Relaxed structures: Pbam Ca2SnO4(010) on Pnma LaGaO3(110)

3 cells of Ca2SnO4(010) on 1 of LaGaO3(110), with [100] along [001]; the film is strained by −2.9% and −4.1% in the plane and +3.9% along its normal. The learned potential PET-MAD placed the film on the substrate, for up to three pairs of terminations. DFT then relaxed up to 6 Å on each side of the interface, with the rest of the substrate held and the rest of the film rigid, and the same atoms of each slab alone.

The strained slab of Pbam Ca2SnO4(010) alone (24 Ca, 48 O and 12 Sn atoms), relaxed in r2SCAN+rVV10:
84
Lattice="5.5103 0 0 0 9.5152 0 0 0 32" pbc="T T F"
Ca 0.424 0.018 6.717
O 1.906 1.604 6.712
Ca 0.424 3.19 6.717
O 1.906 4.775 6.712
Ca 0.424 6.361 6.717
O 1.906 7.947 6.712
O 4.658 1.604 7.835
O 4.658 4.775 7.835
O 4.658 7.947 7.835
Ca 2.983 0.018 7.967
Ca 2.983 3.19 7.967
Ca 2.983 6.361 7.967
O 1.137 0.018 9.321
O 1.137 3.19 9.321
O 1.137 6.361 9.321
Sn 5.354 1.604 9.764
Sn 5.354 4.776 9.764
Sn 5.354 7.947 9.764
O 4.052 0.018 10.203
O 4.052 3.19 10.203
O 4.052 6.362 10.203
Ca 2.23 0.018 11.56
Ca 2.23 3.189 11.56
Ca 2.23 6.361 11.56
O 0.572 1.604 11.668
O 0.572 4.776 11.667
O 0.572 7.948 11.667
O 3.326 1.605 12.868
O 3.326 4.777 12.868
O 3.326 7.949 12.868
Ca 4.982 0.021 12.973
Ca 4.982 3.193 12.973
Ca 4.982 6.365 12.973
O 1.296 0.002 14.332
O 1.296 3.174 14.332
O 1.296 6.345 14.332
Sn 2.596 1.591 14.777
Sn 2.596 4.763 14.777
Sn 2.596 7.935 14.777
O 3.897 0.009 15.223
O 3.897 3.181 15.223
O 3.897 6.353 15.223
Ca 0.21 3.16 16.581
Ca 0.21 6.332 16.581
Ca 0.21 9.504 16.581
O 1.868 1.578 16.687
O 1.868 4.75 16.687
O 1.868 7.921 16.687
O 4.623 1.578 17.895
O 4.623 4.75 17.895
O 4.623 7.922 17.895
Ca 2.965 3.162 18
Ca 2.965 6.334 18
Ca 2.965 9.506 18
O 1.142 0.008 19.358
O 1.142 3.179 19.358
O 1.142 6.351 19.358
Sn 5.352 1.59 19.805
Sn 5.352 4.762 19.805
Sn 5.352 7.934 19.805
O 4.048 0.001 20.214
O 4.048 3.173 20.214
O 4.048 6.345 20.214
Ca 2.229 0.004 21.547
Ca 2.229 3.176 21.547
Ca 2.229 6.348 21.547
O 0.567 1.59 21.719
O 0.567 4.762 21.719
O 0.567 7.933 21.719
O 3.339 1.59 22.844
O 3.339 4.762 22.844
O 3.339 7.933 22.844
Ca 4.989 0.004 23.079
Ca 4.989 3.176 23.079
Ca 4.989 6.347 23.079
O 1.279 0.004 24.404
O 1.279 3.176 24.404
O 1.279 6.348 24.404
Sn 2.582 1.59 24.712
Sn 2.582 4.762 24.712
Sn 2.582 7.934 24.712
O 3.73 0.005 25.307
O 3.73 3.176 25.307
O 3.73 6.348 25.307

The interface (24 Ca, 18 Ga, 18 La, 102 O and 12 Sn atoms), relaxed in r2SCAN+rVV10:
174
Lattice="5.5103 0 0 0 9.5152 0 0 0 53.76" pbc="T T F"
O 5.397 8.693 6.655
La 0.134 6.468 7.022
O 2.514 6.509 7.229
O 0.97 4.206 7.36
Ga 0.012 0.022 8.195
Ga 2.568 4.84 8.185
O 4.361 5.676 8.898
O 1.175 1.106 9.116
O 4.014 0.464 9.213
O 3.152 3.285 9.171
La 2.814 7.848 9.193
O 0.387 7.913 9.222
La 0.051 3.336 9.276
O 1.58 5.501 9.678
Ga 2.762 1.634 10.158
Ga 0.005 6.353 10.393
O 3.995 7.277 11.179
O 2.408 0.038 11.427
La 5.508 0.012 11.386
O 1.499 2.657 11.372
O 4.237 2.099 11.48
O 5.149 4.754 11.454
La 2.75 4.775 11.59
O 1.208 7.063 11.767
Ga 0 3.183 12.561
Ga 2.755 7.941 12.561
O 4.277 8.883 13.396
La 2.784 1.526 13.582
O 1.233 4.294 13.636
O 3.137 6.325 13.641
O 0.382 1.625 13.722
O 3.988 3.656 13.728
La 0.028 6.424 13.781
O 1.522 8.583 13.967
Ga 0 0.01 14.803
Ga 2.755 4.767 14.803
O 3.988 0.952 15.638
La 5.482 3.11 15.824
O 1.522 5.878 15.878
O 5.129 7.91 15.883
O 2.374 3.209 15.964
O 4.277 5.24 15.97
La 2.727 8.009 16.023
O 1.233 0.652 16.209
Ga 2.755 1.594 17.045
Ga 0 6.352 17.045
O 4.277 2.536 17.881
La 2.784 4.695 18.067
O 1.233 7.463 18.12
O 3.137 9.494 18.125
O 0.382 4.794 18.207
O 3.988 6.825 18.212
La 0.028 0.078 18.265
O 1.522 2.236 18.451
Ga 0 3.178 19.287
Ga 2.755 7.936 19.287
O 3.988 4.12 20.123
La 5.482 6.279 20.309
O 5.129 1.563 20.368
O 2.374 6.378 20.449
O 1.522 9.047 20.362
La 2.727 1.662 20.508
O 4.277 8.409 20.454
O 1.233 3.821 20.694
Ga 5.499 0.023 21.545
Ga 2.77 4.741 21.513
O 4.327 5.604 22.328
La 2.749 7.872 22.462
O 0.348 7.929 22.573
O 1.238 1.085 22.664
O 3.125 3.11 22.699
O 3.988 0.478 22.771
La 0.08 3.22 22.835
O 1.614 5.453 22.9
Ga 0.044 6.344 23.654
Ga 2.737 1.546 23.955
O 3.937 7.248 24.43
La 2.93 4.689 24.842
O 5.324 4.827 24.8
La 5.381 9.377 24.807
O 2.281 0.047 25.047
O 4.385 2.059 25.048
O 1.517 2.751 24.969
O 1.062 7.248 25.066
Ga 2.72 7.812 25.768
Ga 0.1 2.888 26.28
O 2.74 6.078 26.714
La 5.363 6.283 26.908
O 4.02 8.497 26.909
O 4.461 4.017 27.151
O 1.022 2.309 27.844
Ca 2.717 0.666 27.887
O 1.071 8.645 28.298
Ca 2.627 4.04 28.419
O 0.969 5.599 28.745
Ca 2.638 7.197 28.715
Ca 0.043 0.73 29.542
O 3.741 2.257 29.533
Ca 5.405 3.879 29.651
O 3.869 5.56 29.713
O 3.891 8.742 29.774
Ca 5.505 7.169 30.065
O 1.794 3.906 31.032
O 1.726 0.733 31.14
O 1.865 7.124 31.2
Sn 3.067 2.309 31.494
Sn 3.107 5.487 31.602
Sn 3.119 8.734 31.636
O 4.393 3.888 31.936
O 4.374 0.803 32.054
O 4.397 7.089 32.126
Ca 0.684 3.906 33.327
Ca 0.698 0.768 33.359
O 2.357 2.356 33.433
Ca 0.726 7.098 33.448
O 2.353 5.476 33.48
O 2.361 8.697 33.519
O 5.114 2.338 34.684
O 5.114 5.509 34.684
O 5.114 8.681 34.684
Ca 3.459 0.75 34.79
Ca 3.459 3.921 34.79
Ca 3.459 7.093 34.79
O 1.635 0.769 36.148
O 1.635 3.941 36.148
O 1.635 7.113 36.148
Sn 0.334 2.352 36.594
Sn 0.334 5.523 36.594
Sn 0.334 8.695 36.594
O 4.544 0.762 37.039
O 4.544 3.934 37.039
O 4.544 7.105 37.039
Ca 2.72 0.782 38.398
Ca 2.72 3.954 38.398
Ca 2.72 7.126 38.398
O 1.062 2.365 38.503
O 1.062 5.537 38.503
O 1.062 8.709 38.503
O 3.817 2.365 39.711
O 3.817 5.536 39.711
O 3.817 8.708 39.711
Ca 5.476 0.781 39.816
Ca 5.476 3.952 39.816
Ca 5.476 7.124 39.816
O 1.788 0.763 41.175
O 1.788 3.935 41.175
O 1.788 7.107 41.175
Sn 3.088 2.353 41.621
Sn 3.088 5.524 41.621
Sn 3.088 8.696 41.621
O 4.393 0.769 42.031
O 4.393 3.941 42.031
O 4.393 7.113 42.031
Ca 0.702 0.767 43.364
Ca 0.702 3.938 43.364
Ca 0.702 7.11 43.364
O 2.364 2.353 43.535
O 2.364 5.525 43.535
O 2.364 8.696 43.535
O 5.102 2.353 44.661
O 5.102 5.525 44.661
O 5.102 8.696 44.661
Ca 3.452 0.767 44.895
Ca 3.452 3.939 44.895
Ca 3.452 7.111 44.895
O 1.652 0.767 46.221
O 1.652 3.939 46.221
O 1.652 7.11 46.221
Sn 0.348 2.352 46.529
Sn 0.348 5.524 46.529
Sn 0.348 8.696 46.529
O 4.711 0.766 47.123
O 4.711 3.938 47.123
O 4.711 7.11 47.123

The interface (24 Ca, 18 Ga, 18 La, 102 O and 12 Sn atoms), relaxed in r2SCAN+rVV10:
174
Lattice="5.5103 0 0 0 9.5152 0 0 0 53.76" pbc="T T F"
O 5.102 1.419 6.88
La 2.829 1.563 6.981
O 1.742 3.719 7.008
O 1.872 9.005 7.094
Ga 0.242 0.059 7.944
Ga 2.757 4.683 8.128
O 4.142 5.788 8.556
La 0.157 3.271 9.013
La 2.728 7.884 8.993
O 3.957 0.415 9.091
O 1.26 1.199 9.114
O 3.316 3.125 9.074
O 0.288 8.027 9.11
O 1.483 5.425 9.309
Ga 5.452 6.349 10.062
Ga 2.823 1.587 10.21
O 4.006 7.24 11.026
O 5.127 4.717 11.16
La 5.478 9.436 11.183
O 2.393 0.014 11.327
O 1.574 2.729 11.264
O 4.303 2.026 11.382
La 2.724 4.856 11.429
O 1.244 6.99 11.524
Ga 0 3.183 12.394
Ga 2.755 7.941 12.394
O 4.277 8.883 13.23
La 2.784 1.526 13.416
O 1.233 4.294 13.469
O 3.137 6.325 13.474
O 0.382 1.625 13.556
O 3.988 3.656 13.561
La 0.028 6.424 13.615
O 1.522 8.583 13.8
Ga 0 0.01 14.636
Ga 2.755 4.767 14.636
O 3.988 0.952 15.472
La 5.482 3.11 15.658
O 1.522 5.878 15.711
O 5.129 7.91 15.717
O 2.374 3.209 15.798
O 4.277 5.24 15.803
La 2.727 8.009 15.857
O 1.233 0.652 16.043
Ga 2.755 1.594 16.878
Ga 0 6.352 16.878
O 4.277 2.536 17.714
La 2.784 4.695 17.9
O 0.382 4.794 18.04
O 3.988 6.825 18.045
O 1.233 7.463 17.954
O 3.137 9.494 17.959
La 0.028 0.078 18.099
O 1.522 2.236 18.285
Ga 0 3.178 19.121
Ga 2.755 7.936 19.121
O 3.988 4.12 19.956
La 5.482 6.279 20.142
O 5.129 1.563 20.201
O 1.522 9.047 20.196
La 2.727 1.662 20.341
O 2.374 6.378 20.282
O 4.277 8.409 20.288
O 1.233 3.821 20.527
Ga 5.492 -0.001 21.394
Ga 2.745 4.771 21.387
O 4.318 5.694 22.148
O 3.071 3.114 22.347
La 2.794 7.813 22.39
O 3.893 0.41 22.479
O 1.168 1.113 22.54
La 5.491 3.275 22.496
O 0.387 7.957 22.622
O 1.607 5.498 22.842
Ga 2.725 1.613 23.564
Ga 5.489 6.313 23.608
O 4.355 2.046 24.43
O 5.214 4.696 24.535
O 3.979 7.195 24.488
La 5.43 9.364 24.72
O 2.393 0.083 24.945
O 1.69 2.829 24.874
La 2.731 5.011 25.112
O 1.366 6.997 25.469
Ga 5.408 3.097 25.573
Ga 2.766 8.081 26.099
O 5.497 1.562 26.672
O 4.106 3.847 26.728
La 2.953 1.644 26.79
O 4.414 8.569 26.785
Ca 0.229 6.753 27.642
O 1.882 8.453 27.831
O 1.645 5.044 27.951
Ca 0.153 0.242 28.426
O 1.624 1.977 28.505
Ca 0.072 3.539 28.477
O 3.928 6.717 29.359
O 3.807 0.518 29.589
O 3.787 3.51 29.738
Sn 2.536 5.173 29.829
Sn 2.642 8.314 29.852
O 1.279 6.811 30.173
Sn 2.461 2.001 30.279
O 1.27 0.274 30.549
O 1.214 3.664 30.604
Ca 5.011 6.741 31.627
O 3.259 5.244 31.802
O 3.334 8.296 31.797
Ca 4.938 0.39 31.871
Ca 4.881 3.622 31.906
O 3.279 1.975 32.088
O 0.548 1.994 33.123
O 0.518 5.211 33.114
O 0.528 8.31 33.111
Ca 2.179 0.357 33.247
Ca 2.157 3.637 33.228
Ca 2.235 6.762 33.18
O 4.01 0.418 34.572
O 4.01 3.59 34.572
O 4.01 6.762 34.572
Sn 5.31 2.001 35.019
Sn 5.31 5.172 35.019
Sn 5.31 8.344 35.019
O 1.101 0.412 35.465
O 1.101 3.583 35.465
O 1.101 6.755 35.465
Ca 2.925 0.432 36.823
Ca 2.925 3.603 36.823
Ca 2.925 6.775 36.823
O 4.581 2.015 36.928
O 4.581 5.186 36.928
O 4.581 8.358 36.928
O 1.826 2.016 38.136
O 1.826 5.188 38.136
O 1.826 8.359 38.136
Ca 0.17 0.432 38.242
Ca 0.17 3.604 38.242
Ca 0.17 6.775 38.242
O 3.857 0.412 39.6
O 3.857 3.584 39.6
O 3.857 6.756 39.6
Sn 2.556 2.002 40.046
Sn 2.556 5.174 40.046
Sn 2.556 8.345 40.046
O 1.256 0.42 40.491
O 1.256 3.591 40.491
O 1.256 6.763 40.491
Ca 4.942 0.399 41.85
Ca 4.942 3.571 41.85
Ca 4.942 6.742 41.85
O 3.29 1.991 41.941
O 3.29 5.163 41.941
O 3.29 8.335 41.941
Ca 2.185 0.406 43.236
O 0.536 1.99 43.163
Ca 2.185 3.578 43.236
O 0.536 5.161 43.163
Ca 2.185 6.749 43.236
O 0.536 8.333 43.163
O 4.031 0.402 44.555
O 4.031 3.574 44.555
O 4.031 6.746 44.555
Sn 5.323 1.989 45.074
Sn 5.323 5.161 45.074
Sn 5.323 8.333 45.074
O 1.139 0.404 45.483
O 1.139 3.575 45.483
O 1.139 6.747 45.483
Ca 3.018 0.401 46.698
Ca 3.018 3.573 46.698
Ca 3.018 6.745 46.698
O 4.414 1.988 46.885
O 4.414 5.159 46.885
O 4.414 8.331 46.885

The strained slab of Pbam Ca2SnO4(010) alone (24 Ca, 48 O and 12 Sn atoms), relaxed in r2SCAN+rVV10:
84
Lattice="5.5103 0 0 0 9.5152 0 0 0 32" pbc="T T F"
O 1.659 2.012 6.637
O 1.659 5.184 6.637
O 1.659 8.355 6.637
Ca 0.265 0.426 6.841
Ca 0.264 3.598 6.842
Ca 0.265 6.77 6.842
O 3.888 0.426 8.039
O 3.888 3.598 8.039
O 3.888 6.77 8.039
Sn 2.568 2.012 8.448
Sn 2.568 5.184 8.448
Sn 2.568 8.356 8.448
O 1.275 0.426 8.969
O 1.275 3.598 8.969
O 1.275 6.77 8.969
Ca 4.944 0.426 10.301
Ca 4.944 3.598 10.301
Ca 4.944 6.77 10.301
O 3.294 2.012 10.361
O 3.294 5.184 10.361
O 3.294 8.356 10.361
O 0.537 2.012 11.59
O 0.537 5.184 11.59
O 0.537 8.356 11.59
Ca 2.193 0.426 11.677
Ca 2.193 3.598 11.677
Ca 2.193 6.77 11.677
O 4.013 0.429 13.041
O 4.013 3.601 13.041
O 4.013 6.773 13.041
Sn 5.314 2.012 13.487
Sn 5.314 5.184 13.487
Sn 5.314 8.355 13.487
O 1.104 0.423 13.933
O 1.104 3.595 13.933
O 1.104 6.766 13.933
Ca 2.928 0.443 15.291
Ca 2.928 3.615 15.291
Ca 2.928 6.786 15.291
O 4.584 2.026 15.397
O 4.584 5.198 15.397
O 4.584 8.37 15.397
O 1.829 2.027 16.605
O 1.829 5.199 16.605
O 1.829 8.37 16.605
Ca 0.174 0.443 16.71
Ca 0.174 3.615 16.71
Ca 0.174 6.787 16.71
O 3.86 0.423 18.069
O 3.86 3.595 18.069
O 3.86 6.767 18.069
Sn 2.559 2.013 18.514
Sn 2.559 5.185 18.514
Sn 2.559 8.357 18.514
O 1.259 0.431 18.959
O 1.259 3.603 18.959
O 1.259 6.774 18.959
Ca 4.946 0.41 20.318
Ca 4.946 3.582 20.318
Ca 4.946 6.754 20.318
O 3.293 2.003 20.409
O 3.293 5.174 20.409
O 3.293 8.346 20.409
O 0.539 2.001 21.631
O 0.539 5.173 21.631
O 0.539 8.344 21.631
Ca 2.188 0.417 21.704
Ca 2.188 3.589 21.704
Ca 2.188 6.761 21.704
O 4.034 0.414 23.023
O 4.034 3.585 23.023
O 4.034 6.757 23.023
Sn 5.326 2 23.542
Sn 5.326 5.172 23.542
Sn 5.326 8.344 23.542
O 1.142 0.415 23.951
O 1.142 3.587 23.951
O 1.142 6.758 23.951
Ca 3.021 0.413 25.166
Ca 3.021 3.584 25.166
Ca 3.021 6.756 25.166
O 4.417 1.999 25.353
O 4.417 5.17 25.353
O 4.417 8.342 25.353
